Relaxed structures from a DFT study of these cases:
- Mo(CO)6 adsorbed on a full inhibitor layer of benzotriazole (bound by benzotriazole → C6H5N3*; 2.0 per nm²) on bare Mo(110)
- the reaction Mo(CO)6 → Mo(CO)5* + CO* at a full inhibitor layer of benzotriazole (bound by benzotriazole → C6H5N3*; 2.0 per nm²) on bare Mo(110)
- Mo(CO)6 adsorbed on a full inhibitor layer of benzotriazole (bound by benzotriazole → C6H5N3*; 2.0 per nm²), less one molecule per cell, on bare Mo(110)

They can include metastable forms and reference structures, such as a clean host or a free molecule. Learned potentials proposed many of the starting structures, and made any amorphous part.

A slab (C24H15Mo89N9O6), relaxed in r2SCAN+rVV10 with the first 44 atoms held:
143
Lattice="12.9631 0 0 -6.1003 11.8623 0 0 0 27.5" pbc="T T F"
Mo 6.482 0 6
Mo 9.15 0.539 6
Mo 11.819 1.078 6
Mo 1.525 1.618 6
Mo 4.194 2.157 6
Mo 6.863 2.696 6
Mo 9.532 3.235 6
Mo -0.762 3.774 6
Mo 1.906 4.314 6
Mo 4.575 4.853 6
Mo 7.244 5.392 6
Mo -3.05 5.931 6
Mo -0.381 6.47 6
Mo 2.288 7.01 6
Mo 4.957 7.549 6
Mo 7.625 8.088 6
Mo -2.669 8.627 6
Mo 0 9.166 6
Mo 2.669 9.706 6
Mo 5.338 10.245 6
Mo -4.957 10.784 6
Mo -2.288 11.323 6
Mo 0 0 8.223
Mo 2.669 0.539 8.223
Mo 5.338 1.078 8.223
Mo 8.007 1.618 8.223
Mo 10.676 2.157 8.223
Mo 0.381 2.696 8.223
Mo 3.05 3.235 8.223
Mo 5.719 3.774 8.223
Mo 8.388 4.314 8.223
Mo -1.906 4.853 8.223
Mo 0.763 5.392 8.223
Mo 3.431 5.931 8.223
Mo 6.1 6.47 8.223
Mo 8.769 7.01 8.223
Mo -1.525 7.549 8.223
Mo 1.144 8.088 8.223
Mo 3.813 8.627 8.223
Mo 6.482 9.166 8.223
Mo -3.813 9.706 8.223
Mo -1.144 10.245 8.223
Mo 1.525 10.784 8.223
Mo 4.194 11.323 8.223
Mo 6.514 0.025 10.446
Mo 1.512 1.602 10.407
Mo 6.847 2.707 10.429
Mo 9.511 3.268 10.408
Mo -0.779 3.777 10.439
Mo 4.558 4.845 10.449
Mo 7.229 5.369 10.438
Mo 2.291 7.032 10.437
Mo 4.914 7.571 10.438
Mo 7.658 8.089 10.448
Mo 5.37 10.229 10.437
Mo -4.934 10.782 10.439
Mo -2.298 11.34 10.438
Mo 9.176 0.55 10.47
Mo 11.847 1.06 10.478
Mo 4.173 2.157 10.472
Mo 1.898 4.3 10.488
Mo -3.041 5.94 10.473
Mo -0.347 6.453 10.469
Mo -2.637 8.61 10.461
Mo 0.042 9.146 10.468
Mo 2.687 9.747 10.509
Mo 10.586 2.217 12.532
Mo 6.11 6.531 12.457
Mo -1.036 10.323 12.472
Mo 0.079 0.018 12.633
Mo 7.911 1.709 12.602
Mo 2.945 3.151 12.612
Mo 0.744 5.407 12.598
Mo 8.746 7.018 12.636
Mo 2.723 0.478 12.714
Mo 5.379 1.124 12.718
Mo 0.367 2.705 12.707
Mo 5.679 3.781 12.742
Mo 8.273 4.424 12.676
Mo -1.928 4.84 12.695
Mo 3.365 5.898 12.669
Mo 1.104 8.141 12.712
Mo 3.839 8.593 12.69
Mo 6.519 9.157 12.691
Mo -3.784 9.683 12.656
Mo 1.613 10.914 12.708
Mo -1.489 7.561 12.763
Mo 4.377 11.26 12.756
N 9.043 0.204 13.922
N 4.079 4.244 13.913
N -3.041 8.074 13.922
N 9.138 1.549 14.299
N 11.819 0.187 14.382
N 6.763 4.788 14.359
N -0.401 8.585 14.363
C 11.66 1.588 14.609
C 6.171 6.088 14.603
C 7.024 7.256 14.576
C -0.979 9.888 14.614
C -0.109 11.038 14.577
C 10.341 2.168 14.687
C 10.215 3.629 14.742
N 3.744 5.365 14.68
C 4.746 6.337 14.687
N -3.395 9.186 14.685
C -2.399 10.157 14.694
H 8.07 7.052 14.844
C 5.512 0.521 14.894
C -0.143 2.426 14.88
C -0.291 3.86 14.856
C -1.607 4.466 14.93
C 4.228 7.692 14.913
C 6.532 8.595 14.882
H 0.935 10.811 14.854
C -2.913 11.519 14.907
C 4.105 0.738 15.005
C 5.122 8.78 15.016
H 9.247 3.996 15.078
H 6.735 4.195 15.189
H 0.54 4.447 15.237
H -0.37 8.009 15.203
H 5.838 11.505 15.233
H 7.224 9.293 15.339
H 6.191 1.214 15.378
H 3.764 1.682 15.411
H 0.713 1.979 15.372
H -1.726 5.411 15.447
H 3.243 7.765 15.357
H 4.746 9.702 15.442
H -3.871 11.587 15.412
O 1.185 6.569 16.339
O 5.06 3.515 16.749
C 1.885 6.037 17.073
C 4.287 4.131 17.324
O 1.026 2.654 18.41
O 5.021 7.636 18.371
C 1.726 3.553 18.493
C 4.297 6.758 18.463
Mo 3.002 5.161 18.555
C 1.804 6.125 19.912
C 4.014 4.361 20.151
O 1.153 6.653 20.687
O 4.557 3.921 21.054

A slab (C24H15Mo89N9O6), relaxed in r2SCAN+rVV10 with the first 44 atoms held:
143
Lattice="12.9631 0 0 -6.1003 11.8623 0 0 0 27.5" pbc="T T F"
Mo 6.482 0 6
Mo 9.15 0.539 6
Mo 11.819 1.078 6
Mo 1.525 1.618 6
Mo 4.194 2.157 6
Mo 6.863 2.696 6
Mo 9.532 3.235 6
Mo -0.762 3.774 6
Mo 1.906 4.314 6
Mo 4.575 4.853 6
Mo 7.244 5.392 6
Mo -3.05 5.931 6
Mo -0.381 6.47 6
Mo 2.288 7.01 6
Mo 4.957 7.549 6
Mo 7.625 8.088 6
Mo -2.669 8.627 6
Mo 0 9.166 6
Mo 2.669 9.706 6
Mo 5.338 10.245 6
Mo -4.957 10.784 6
Mo -2.288 11.323 6
Mo 0 0 8.223
Mo 2.669 0.539 8.223
Mo 5.338 1.078 8.223
Mo 8.007 1.618 8.223
Mo 10.676 2.157 8.223
Mo 0.381 2.696 8.223
Mo 3.05 3.235 8.223
Mo 5.719 3.774 8.223
Mo 8.388 4.314 8.223
Mo -1.906 4.853 8.223
Mo 0.763 5.392 8.223
Mo 3.431 5.931 8.223
Mo 6.1 6.47 8.223
Mo 8.769 7.01 8.223
Mo -1.525 7.549 8.223
Mo 1.144 8.088 8.223
Mo 3.813 8.627 8.223
Mo 6.482 9.166 8.223
Mo -3.813 9.706 8.223
Mo -1.144 10.245 8.223
Mo 1.525 10.784 8.223
Mo 4.194 11.323 8.223
Mo 11.796 1.064 10.423
Mo 9.49 3.257 10.422
Mo -0.746 3.787 10.437
Mo 4.583 4.842 10.448
Mo 7.246 5.384 10.419
Mo -0.357 6.448 10.417
Mo 2.292 7.026 10.415
Mo 4.952 7.596 10.426
Mo 5.362 10.25 10.439
Mo 6.505 0.003 10.453
Mo 9.138 0.516 10.466
Mo 1.514 1.608 10.469
Mo 4.206 2.148 10.466
Mo 6.886 2.718 10.451
Mo 1.929 4.303 10.479
Mo 9.9 5.933 10.485
Mo 7.673 8.12 10.458
Mo -2.67 8.628 10.462
Mo -0.011 9.142 10.462
Mo 2.676 9.719 10.46
Mo -4.928 10.801 10.462
Mo -2.276 11.33 10.477
Mo 10.661 2.232 12.423
Mo 6.186 6.582 12.446
Mo 5.369 1.137 12.618
Mo 0.339 2.689 12.638
Mo 0.821 5.377 12.624
Mo 3.472 5.972 12.595
Mo 8.78 7.038 12.637
Mo 1.159 8.088 12.627
Mo -1.078 10.294 12.587
Mo 1.465 10.716 12.65
Mo 12.841 0.038 12.67
Mo 8.006 1.584 12.68
Mo 5.721 3.854 12.725
Mo -1.894 4.877 12.688
Mo -1.451 7.489 12.673
Mo 3.88 8.611 12.672
Mo 6.533 9.215 12.734
Mo 2.666 0.534 12.827
Mo 2.962 3.228 12.772
Mo -3.769 9.731 12.783
Mo 4.18 11.293 12.778
Mo 8.351 4.31 12.899
N 4.168 4.414 13.868
N -2.945 8.04 13.894
N 2.607 11.809 13.927
C 1.52 3.832 14.198
C -4.821 11.617 14.202
N 11.372 0.44 14.347
C 3.958 1.207 14.338
N 6.712 4.934 14.344
N -0.212 8.017 14.309
C -1.336 2.913 14.441
C 10.792 1.737 14.554
N 3.785 5.523 14.611
C 6.165 6.245 14.588
C 7.041 7.382 14.601
N 8.377 1.052 14.698
O 5.127 1.367 14.749
C 9.394 1.994 14.721
H -0.279 2.669 14.67
O 1.082 4.934 14.684
C 4.752 6.503 14.665
C -1.763 4.249 14.837
H 8.082 7.175 14.871
C 4.23 7.846 14.9
C 6.561 8.719 14.905
N -3.135 8.948 14.874
C -0.611 9.244 14.929
C 8.907 3.346 14.962
C 9.807 4.447 15.039
H -0.096 7.274 14.998
C 5.145 8.925 14.989
H 6.572 4.345 15.166
H 1.448 9.771 15.151
H 5.494 11.832 15.224
H -1.045 4.901 15.318
C -1.96 9.542 15.341
H 3.264 7.905 15.388
H 7.234 9.414 15.396
H 4.789 9.854 15.418
C 0.434 10.054 15.438
O -4.974 11.649 15.435
Mo 2.092 1.93 15.468
H 9.48 5.359 15.523
H 8.002 3.363 15.555
C 3.428 3.155 16.19
C -2.125 10.486 16.373
C 0.222 11.029 16.389
C 0.786 2.862 16.625
O 4.272 3.709 16.748
H -3.132 10.616 16.741
H 1.046 11.625 16.753
C -1.066 11.193 16.899
C 2.491 1.139 17.252
O 0.101 3.454 17.338
H 4.864 0.036 17.7
O 2.655 0.851 18.353

A slab (C24H15Mo89N9O6), relaxed in r2SCAN+rVV10 with the first 44 atoms held:
143
Lattice="12.9631 0 0 -6.1003 11.8623 0 0 0 27.5" pbc="T T F"
Mo 6.482 0 6
Mo 9.15 0.539 6
Mo 11.819 1.078 6
Mo 1.525 1.618 6
Mo 4.194 2.157 6
Mo 6.863 2.696 6
Mo 9.532 3.235 6
Mo -0.762 3.774 6
Mo 1.906 4.314 6
Mo 4.575 4.853 6
Mo 7.244 5.392 6
Mo -3.05 5.931 6
Mo -0.381 6.47 6
Mo 2.288 7.01 6
Mo 4.957 7.549 6
Mo 7.625 8.088 6
Mo -2.669 8.627 6
Mo 0 9.166 6
Mo 2.669 9.706 6
Mo 5.338 10.245 6
Mo -4.957 10.784 6
Mo -2.288 11.323 6
Mo 0 0 8.223
Mo 2.669 0.539 8.223
Mo 5.338 1.078 8.223
Mo 8.007 1.618 8.223
Mo 10.676 2.157 8.223
Mo 0.381 2.696 8.223
Mo 3.05 3.235 8.223
Mo 5.719 3.774 8.223
Mo 8.388 4.314 8.223
Mo -1.906 4.853 8.223
Mo 0.763 5.392 8.223
Mo 3.431 5.931 8.223
Mo 6.1 6.47 8.223
Mo 8.769 7.01 8.223
Mo -1.525 7.549 8.223
Mo 1.144 8.088 8.223
Mo 3.813 8.627 8.223
Mo 6.482 9.166 8.223
Mo -3.813 9.706 8.223
Mo -1.144 10.245 8.223
Mo 1.525 10.784 8.223
Mo 4.194 11.323 8.223
Mo 11.796 1.065 10.423
Mo 6.887 2.718 10.45
Mo 9.49 3.257 10.422
Mo -0.746 3.788 10.436
Mo 4.583 4.841 10.447
Mo 7.246 5.385 10.419
Mo -0.357 6.448 10.417
Mo 2.292 7.025 10.415
Mo 4.952 7.597 10.427
Mo 5.362 10.25 10.439
Mo 6.506 0.003 10.453
Mo 9.139 0.516 10.466
Mo 1.514 1.608 10.468
Mo 4.206 2.148 10.465
Mo 1.929 4.303 10.48
Mo 9.9 5.933 10.486
Mo 7.674 8.12 10.459
Mo -2.67 8.627 10.461
Mo -0.011 9.142 10.462
Mo 2.675 9.719 10.461
Mo -4.929 10.801 10.462
Mo -2.276 11.329 10.478
Mo 10.662 2.232 12.422
Mo 6.185 6.583 12.447
Mo 5.375 1.136 12.618
Mo 0.342 2.687 12.639
Mo 0.822 5.376 12.625
Mo 3.472 5.971 12.594
Mo 8.78 7.038 12.637
Mo 1.159 8.087 12.627
Mo -1.077 10.293 12.587
Mo 1.466 10.716 12.649
Mo 12.84 0.038 12.67
Mo 8.006 1.585 12.681
Mo 5.722 3.854 12.725
Mo -1.891 4.876 12.688
Mo -1.452 7.49 12.672
Mo 3.88 8.611 12.673
Mo 6.534 9.215 12.734
Mo 2.669 0.532 12.824
Mo 2.964 3.227 12.77
Mo -3.77 9.732 12.784
Mo 4.179 11.292 12.778
Mo 8.351 4.31 12.899
N 4.168 4.413 13.866
N -2.947 8.039 13.895
N 2.607 11.81 13.927
C 1.521 3.828 14.197
C -4.826 11.613 14.199
N 11.372 0.439 14.347
C 3.961 1.192 14.339
N 6.711 4.933 14.345
N -0.213 8.017 14.308
C -1.335 2.912 14.441
C 10.793 1.736 14.554
N 3.784 5.521 14.61
C 6.165 6.243 14.589
C 7.041 7.381 14.604
N 8.378 1.052 14.699
C 9.394 1.994 14.721
H -0.278 2.667 14.671
O 1.084 4.931 14.683
C 4.751 6.501 14.665
O 5.129 1.346 14.751
C -1.761 4.248 14.837
H 8.081 7.173 14.873
C 4.229 7.844 14.9
C 6.56 8.717 14.906
N -3.137 8.945 14.877
C -0.614 9.244 14.928
C 8.908 3.346 14.962
C 9.809 4.447 15.039
H -0.098 7.274 14.998
C 5.144 8.923 14.99
H 1.445 9.775 15.145
H 6.57 4.343 15.167
H 5.495 11.832 15.225
H -1.042 4.9 15.317
C -1.962 9.537 15.345
H 3.263 7.903 15.388
H 7.233 9.414 15.395
H 4.788 9.852 15.418
C 0.431 10.056 15.435
O -4.974 11.647 15.433
Mo 2.095 1.922 15.467
H 9.483 5.359 15.522
H 8.004 3.364 15.555
C 3.445 3.139 16.175
C -2.127 10.48 16.378
C 0.219 11.027 16.389
C 0.798 2.867 16.625
O 4.309 3.679 16.717
H -3.133 10.605 16.752
H 1.043 11.627 16.751
C -1.067 11.186 16.905
C 2.491 1.134 17.252
O 0.115 3.462 17.337
H 4.865 0.024 17.71
O 2.655 0.845 18.354

A slab (C18H10Mo89N6O6), relaxed in r2SCAN+rVV10 with the first 44 atoms held:
129
Lattice="12.9631 0 0 -6.1003 11.8623 0 0 0 25" pbc="T T F"
Mo 6.482 0 6
Mo 9.15 0.539 6
Mo 11.819 1.078 6
Mo 1.525 1.618 6
Mo 4.194 2.157 6
Mo 6.863 2.696 6
Mo 9.532 3.235 6
Mo -0.762 3.774 6
Mo 1.906 4.314 6
Mo 4.575 4.853 6
Mo 7.244 5.392 6
Mo -3.05 5.931 6
Mo -0.381 6.47 6
Mo 2.288 7.01 6
Mo 4.957 7.549 6
Mo 7.625 8.088 6
Mo -2.669 8.627 6
Mo 0 9.166 6
Mo 2.669 9.706 6
Mo 5.338 10.245 6
Mo -4.957 10.784 6
Mo -2.288 11.323 6
Mo 0 0 8.223
Mo 2.669 0.539 8.223
Mo 5.338 1.078 8.223
Mo 8.007 1.618 8.223
Mo 10.676 2.157 8.223
Mo 0.381 2.696 8.223
Mo 3.05 3.235 8.223
Mo 5.719 3.774 8.223
Mo 8.388 4.314 8.223
Mo -1.906 4.853 8.223
Mo 0.763 5.392 8.223
Mo 3.431 5.931 8.223
Mo 6.1 6.47 8.223
Mo 8.769 7.01 8.223
Mo -1.525 7.549 8.223
Mo 1.144 8.088 8.223
Mo 3.813 8.627 8.223
Mo 6.482 9.166 8.223
Mo -3.813 9.706 8.223
Mo -1.144 10.245 8.223
Mo 1.525 10.784 8.223
Mo 4.194 11.323 8.223
Mo 6.518 0.027 10.433
Mo 11.868 1.056 10.423
Mo 1.517 1.609 10.414
Mo 9.522 3.258 10.416
Mo 4.565 4.836 10.448
Mo 7.216 5.388 10.411
Mo 2.297 7.028 10.419
Mo 4.912 7.581 10.43
Mo 7.648 8.101 10.441
Mo -4.925 10.773 10.432
Mo -2.301 11.344 10.427
Mo 9.177 0.547 10.465
Mo 4.185 2.159 10.484
Mo 6.889 2.705 10.483
Mo -0.776 3.779 10.506
Mo 1.9 4.288 10.49
Mo 9.906 5.929 10.5
Mo -0.367 6.459 10.451
Mo -2.648 8.603 10.455
Mo 0.028 9.141 10.464
Mo 2.668 9.733 10.479
Mo 5.329 10.248 10.478
Mo 6.115 6.559 12.449
Mo -1.06 10.336 12.449
Mo 10.697 2.068 12.547
Mo 2.923 3.154 12.65
Mo 0.79 5.498 12.609
Mo 3.396 5.927 12.642
Mo 8.758 7.028 12.616
Mo 1.636 10.915 12.621
Mo -5.99 11.832 12.573
Mo 2.729 0.496 12.724
Mo 5.425 1.118 12.712
Mo 8.009 1.678 12.669
Mo 5.611 3.811 12.733
Mo 8.228 4.457 12.746
Mo -1.969 4.819 12.747
Mo 1.092 8.164 12.697
Mo 3.823 8.598 12.701
Mo 6.508 9.134 12.698
Mo -3.759 9.68 12.65
Mo 4.244 11.296 12.716
Mo 0.395 2.685 12.801
Mo -1.488 7.551 12.758
N 4.043 4.296 13.927
N -3.03 8.076 13.925
C 11.911 1.125 14.001
C 9.811 3.414 13.994
O 8.541 3.021 14.269
C 0.156 4.269 14.334
N 6.688 4.9 14.303
N -0.369 8.575 14.341
O 5.765 11.701 14.37
C -0.063 11.04 14.498
C 6.113 6.185 14.595
C 6.972 7.34 14.634
C -0.935 9.882 14.586
O 0.74 5.305 14.741
N 3.708 5.428 14.662
C 4.687 6.412 14.682
N -3.365 9.197 14.679
C -2.354 10.158 14.687
H 1.004 10.816 14.736
C 5.579 0.521 14.871
H 8.018 7.145 14.892
C 4.158 7.759 14.906
C 6.467 8.669 14.892
C -2.851 11.522 14.91
C 4.171 0.736 15.008
C 5.048 8.86 14.978
Mo -1.352 2.957 15.126
H 6.872 4.33 15.131
H -0.338 7.99 15.179
H 7.138 9.408 15.315
H 6.267 1.178 15.393
H 3.831 1.671 15.439
H 3.185 7.815 15.381
H 4.69 9.796 15.385
H -3.811 11.606 15.409
C 10.221 1.969 16.239
C 0.062 2.089 16.294
C -1.593 4.606 16.299
O 9.43 1.425 16.862
O 0.855 1.524 16.899
O -1.711 5.566 16.912

A slab (C18H10Mo89N6O6), relaxed in r2SCAN+rVV10 with the first 44 atoms held:
129
Lattice="12.9631 0 0 -6.1003 11.8623 0 0 0 25" pbc="T T F"
Mo 6.482 0 6
Mo 9.15 0.539 6
Mo 11.819 1.078 6
Mo 1.525 1.618 6
Mo 4.194 2.157 6
Mo 6.863 2.696 6
Mo 9.532 3.235 6
Mo -0.762 3.774 6
Mo 1.906 4.314 6
Mo 4.575 4.853 6
Mo 7.244 5.392 6
Mo -3.05 5.931 6
Mo -0.381 6.47 6
Mo 2.288 7.01 6
Mo 4.957 7.549 6
Mo 7.625 8.088 6
Mo -2.669 8.627 6
Mo 0 9.166 6
Mo 2.669 9.706 6
Mo 5.338 10.245 6
Mo -4.957 10.784 6
Mo -2.288 11.323 6
Mo 0 0 8.223
Mo 2.669 0.539 8.223
Mo 5.338 1.078 8.223
Mo 8.007 1.618 8.223
Mo 10.676 2.157 8.223
Mo 0.381 2.696 8.223
Mo 3.05 3.235 8.223
Mo 5.719 3.774 8.223
Mo 8.388 4.314 8.223
Mo -1.906 4.853 8.223
Mo 0.763 5.392 8.223
Mo 3.431 5.931 8.223
Mo 6.1 6.47 8.223
Mo 8.769 7.01 8.223
Mo -1.525 7.549 8.223
Mo 1.144 8.088 8.223
Mo 3.813 8.627 8.223
Mo 6.482 9.166 8.223
Mo -3.813 9.706 8.223
Mo -1.144 10.245 8.223
Mo 1.525 10.784 8.223
Mo 4.194 11.323 8.223
Mo 11.848 1.057 10.425
Mo 1.531 1.611 10.403
Mo 6.866 2.735 10.443
Mo 7.228 5.369 10.43
Mo 2.28 7.027 10.419
Mo 4.918 7.563 10.441
Mo 7.643 8.103 10.442
Mo -2.644 8.627 10.446
Mo 5.338 10.223 10.423
Mo -2.299 11.349 10.439
Mo 6.518 0.044 10.45
Mo 9.175 0.533 10.459
Mo 4.192 2.167 10.477
Mo 9.536 3.229 10.471
Mo -0.77 3.762 10.467
Mo 1.903 4.301 10.485
Mo 4.562 4.847 10.46
Mo 9.91 5.931 10.492
Mo -0.346 6.453 10.469
Mo 0.035 9.152 10.466
Mo 2.658 9.721 10.492
Mo -4.955 10.789 10.456
Mo 6.116 6.55 12.463
Mo -1.019 10.349 12.463
Mo -6.064 11.842 12.543
Mo 7.978 1.734 12.645
Mo 0.385 2.636 12.616
Mo 2.974 3.146 12.621
Mo -1.934 4.854 12.637
Mo 0.744 5.432 12.63
Mo 8.75 7.041 12.603
Mo -3.795 9.697 12.64
Mo 4.29 11.318 12.599
Mo 2.749 0.508 12.707
Mo 5.421 1.135 12.741
Mo 10.729 2.042 12.669
Mo 3.327 5.888 12.664
Mo 1.078 8.11 12.726
Mo 3.809 8.54 12.657
Mo 6.462 9.179 12.729
Mo 1.633 10.838 12.71
Mo 5.657 3.809 12.785
Mo -1.496 7.595 12.753
Mo 8.314 4.456 12.921
N 4.05 4.274 13.933
N -3.057 8.121 13.884
C 9.186 0.807 14.014
C -1.264 3.284 14.075
O -0.213 4.11 14.226
O 3.074 11.353 14.341
N 6.615 4.847 14.409
N -0.424 8.605 14.37
C 9.306 5.307 14.458
C 6.066 6.172 14.615
C -1.001 9.911 14.605
C -0.13 11.062 14.595
N 3.677 5.395 14.68
C 4.641 6.398 14.695
C 6.916 7.338 14.672
N -3.418 9.212 14.667
C -2.422 10.183 14.688
C 5.489 0.539 14.915
C 4.097 7.742 14.901
C 6.39 8.664 14.913
H 0.908 10.836 14.88
C -2.929 11.54 14.916
C 4.083 0.755 15.03
H 7.945 7.188 14.976
C 4.975 8.851 14.974
Mo 9.939 2.583 15.168
H -0.448 8.019 15.205
H 6.641 4.317 15.277
H 4.594 9.793 15.349
H 6.165 1.23 15.404
H 3.738 1.695 15.444
H 3.121 7.798 15.367
H 7.049 9.398 15.364
H -3.903 11.613 15.387
O 9.589 5.842 15.471
C 10.5 1.043 16.23
C 8.257 2.791 16.222
C 10.951 3.651 16.546
O 10.857 0.101 16.794
O 7.293 2.956 16.84
O -1.361 4.191 17.317

A slab (C18H10Mo89N6O6), relaxed in r2SCAN+rVV10 with the first 44 atoms held:
129
Lattice="12.9631 0 0 -6.1003 11.8623 0 0 0 25" pbc="T T F"
Mo 6.482 0 6
Mo 9.15 0.539 6
Mo 11.819 1.078 6
Mo 1.525 1.618 6
Mo 4.194 2.157 6
Mo 6.863 2.696 6
Mo 9.532 3.235 6
Mo -0.762 3.774 6
Mo 1.906 4.314 6
Mo 4.575 4.853 6
Mo 7.244 5.392 6
Mo -3.05 5.931 6
Mo -0.381 6.47 6
Mo 2.288 7.01 6
Mo 4.957 7.549 6
Mo 7.625 8.088 6
Mo -2.669 8.627 6
Mo 0 9.166 6
Mo 2.669 9.706 6
Mo 5.338 10.245 6
Mo -4.957 10.784 6
Mo -2.288 11.323 6
Mo 0 0 8.223
Mo 2.669 0.539 8.223
Mo 5.338 1.078 8.223
Mo 8.007 1.618 8.223
Mo 10.676 2.157 8.223
Mo 0.381 2.696 8.223
Mo 3.05 3.235 8.223
Mo 5.719 3.774 8.223
Mo 8.388 4.314 8.223
Mo -1.906 4.853 8.223
Mo 0.763 5.392 8.223
Mo 3.431 5.931 8.223
Mo 6.1 6.47 8.223
Mo 8.769 7.01 8.223
Mo -1.525 7.549 8.223
Mo 1.144 8.088 8.223
Mo 3.813 8.627 8.223
Mo 6.482 9.166 8.223
Mo -3.813 9.706 8.223
Mo -1.144 10.245 8.223
Mo 1.525 10.784 8.223
Mo 4.194 11.323 8.223
Mo 6.525 0.032 10.444
Mo 1.53 1.574 10.394
Mo 6.876 2.691 10.44
Mo 9.513 3.243 10.414
Mo -0.795 3.798 10.417
Mo 7.227 5.357 10.44
Mo -3.065 5.962 10.447
Mo 2.298 7.02 10.436
Mo 4.917 7.568 10.447
Mo -2.645 8.62 10.447
Mo 5.347 10.239 10.42
Mo -2.284 11.327 10.434
Mo 9.19 0.563 10.487
Mo 11.837 1.077 10.488
Mo 4.178 2.15 10.493
Mo 1.9 4.294 10.51
Mo 4.555 4.834 10.457
Mo -0.338 6.466 10.46
Mo 7.642 8.096 10.458
Mo 0.042 9.143 10.457
Mo 2.692 9.728 10.485
Mo -4.937 10.777 10.462
Mo 6.115 6.517 12.451
Mo -1.051 10.315 12.46
Mo 10.63 2.311 12.643
Mo 0.358 2.675 12.629
Mo 2.967 3.163 12.624
Mo -1.961 4.882 12.57
Mo 8.736 7.014 12.635
Mo -3.762 9.664 12.649
Mo 1.592 10.81 12.583
Mo 6.897 11.748 12.643
Mo 5.441 1.108 12.717
Mo 8.065 1.685 12.711
Mo 8.307 4.368 12.676
Mo 0.722 5.492 12.666
Mo 3.355 5.868 12.706
Mo -1.493 7.601 12.715
Mo 1.111 8.103 12.717
Mo 3.841 8.607 12.702
Mo 6.465 9.159 12.747
Mo 2.831 0.427 12.825
Mo 5.693 3.75 12.75
Mo 4.243 11.388 12.76
N 4.119 4.227 13.923
N -3.029 8.073 13.908
C 0.865 1.132 14.027
C -0.816 3.644 13.962
C 9.582 0.821 14.145
O 1.918 1.965 14.181
N 6.789 4.765 14.339
O -0.756 4.899 14.4
N -0.36 8.507 14.352
C 0.006 10.947 14.526
C 6.19 6.061 14.595
C 7.038 7.23 14.584
C -0.896 9.817 14.608
O 8.484 1.194 14.733
N 3.778 5.322 14.7
C 4.767 6.3 14.702
N -3.338 9.182 14.692
C -2.305 10.111 14.722
H 1.063 10.692 14.754
C 5.676 0.431 14.885
H 8.084 7.028 14.856
C 4.224 7.649 14.888
C 6.532 8.563 14.881
C 4.293 0.669 15.05
Mo 11.817 1.562 14.971
C 5.111 8.756 14.952
C -2.764 11.481 14.957
H 6.861 4.197 15.185
H -0.397 7.902 15.172
H 6.394 1.108 15.326
H 3.27 7.701 15.401
H 7.198 9.271 15.363
H 4.742 9.67 15.387
H 3.977 1.624 15.452
H -3.706 11.573 15.487
C 10.476 2.62 16.016
C 0.156 2.407 16.238
C 11.674 0.021 16.253
O 9.746 3.29 16.592
O 0.884 2.897 16.972
O 5.518 11.088 17.083
